Relaxed crystal structures

Y2MgSi2 (P4/mbm), relaxed in r2SCAN:
{"group": "P4/mbm", "cell": {"a": 7.182, "c": 4.22}, "sites": [["Y", "4h", 0.1788, 0.6788, 0.5], ["Mg", "2a", 0, 0, 0], ["Si", "4g", 0.3826, 0.8826, 0]]}

YMgAl4 (P63mc), relaxed in r2SCAN:
{"group": "P6_3mc", "cell": {"a": 5.498, "c": 8.858}, "sites": [["Y", "2b", "1/3", "2/3", 0.063], ["Mg", "2b", "1/3", "2/3", 0.4382], ["Al", "2a", 0, 0, 0.003], ["Al", "6c", 0.8313, 0.1687, 0.2505]]}

CaMgAl4 (P63mc), relaxed in r2SCAN:
{"group": "P6_3mc", "cell": {"a": 5.585, "c": 8.818}, "sites": [["Ca", "2b", "1/3", "2/3", 0.063], ["Mg", "2b", "1/3", "2/3", 0.4364], ["Al", "2a", 0, 0, 0.0037], ["Al", "6c", 0.8298, 0.1702, 0.2491]]}

YMgB8 (Cmmm), relaxed in r2SCAN:
{"group": "Cmmm", "cell": {"a": 9.813, "b": 10.124, "c": 3.99}, "sites": [["Y", "4g", 0.1826, 0, 0], ["Mg", "4i", 0, 0.3443, 0], ["B", "8m", 0.25, 0.25, 0.2031], ["B", "4j", 0, 0.0836, 0.5], ["B", "4h", 0.4121, 0, 0.5], ["B", "8q", 0.142, 0.1812, 0.5], ["B", "8q", 0.1785, 0.3551, 0.5]]}

CaYB8 (Cmmm), relaxed in r2SCAN:
{"group": "Cmmm", "cell": {"a": 10.092, "b": 10.063, "c": 4.04}, "sites": [["Y", "4g", 0.1832, 0, 0], ["Ca", "4i", 0, 0.3181, 0], ["B", "8m", 0.25, 0.25, 0.2042], ["B", "4j", 0, 0.0863, 0.5], ["B", "4h", 0.4132, 0, 0.5], ["B", "8q", 0.144, 0.1811, 0.5], ["B", "8q", 0.1809, 0.357, 0.5]]}

YMgB8 (Pmc21), relaxed in r2SCAN:
{"group": "Pmc2_1", "cell": {"a": 3.99, "b": 7.04, "c": 7.067}, "sites": [["Y", "2a", 0, 0.5638, 0.318], ["Mg", "2a", 0, 0.9058, 0.6416], ["B", "4c", 0.2033, 0.7626, 0.002], ["B", "2b", 0.5, 0.342, 0.0904], ["B", "2b", 0.5, 0.1706, 0.9179], ["B", "2b", 0.5, 0.7915, 0.1806], ["B", "2b", 0.5, 0.9352, 0.9662], ["B", "2b", 0.5, 0.7189, 0.8274], ["B", "2b", 0.5, 0.582, 0.0398]]}

YMgB4 (Cmmm), relaxed in r2SCAN:
{"group": "Cmmm", "cell": {"a": 7.445, "b": 9.531, "c": 3.652}, "sites": [["Y", "4i", 0, 0.3003, 0], ["Mg", "4g", 0.1797, 0, 0], ["B", "4h", 0.3817, 0, 0.5], ["B", "8q", 0.2213, 0.1612, 0.5], ["B", "4j", 0, 0.0922, 0.5]]}

YMgB6 (Cmmm), relaxed in r2SCAN:
{"group": "Cmmm", "cell": {"a": 11.353, "b": 7.53, "c": 3.888}, "sites": [["Y", "4g", 0.2278, 0, 0], ["Mg", "4i", 0, 0.3142, 0], ["B", "4k", 0, 0, 0.203], ["B", "8q", 0.0775, 0.1175, 0.5], ["B", "8q", 0.1746, 0.2834, 0.5], ["B", "4h", 0.3985, 0, 0.5]]}

YMg2B6 (Pmma), relaxed in r2SCAN:
{"group": "Pmma", "cell": {"a": 6.103, "b": 3.612, "c": 8.484}, "sites": [["Y", "2e", 0.25, 0, 0.6391], ["Mg", "2e", 0.25, 0, 0.2792], ["Mg", "2a", 0, 0, 0], ["B", "2f", 0.25, 0.5, 0.0912], ["B", "2f", 0.25, 0.5, 0.882], ["B", "4j", 0.011, 0.5, 0.2093], ["B", "4j", 0.0876, 0.5, 0.4187]]}

Mg3CuB4 (P-6m2), relaxed in r2SCAN:
{"group": "P-6m2", "cell": {"a": 3.058, "c": 11.184}, "sites": [["Mg", "1a", 0, 0, 0], ["Mg", "2g", 0, 0, 0.3087], ["B", "2h", "1/3", "2/3", 0.1569], ["B", "2i", "2/3", "1/3", 0.1552], ["Cu", "1d", "1/3", "2/3", 0.5]]}

Y3MgB5 (R-3m), relaxed in r2SCAN:
{"group": "R-3m", "cell": {"a": 3.306, "c": 82.786}, "sites": [["Y", "6c", 0, 0, 0.0234], ["Y", "6c", 0, 0, 0.0699], ["Y", "6c", 0, 0, 0.1158], ["Mg", "6c", 0, 0, 0.1823], ["B", "6c", 0, 0, 0.2397], ["B", "6c", 0, 0, 0.2867], ["B", "6c", 0, 0, 0.3333], ["B", "6c", 0, 0, 0.38], ["B", "6c", 0, 0, 0.4269]]}
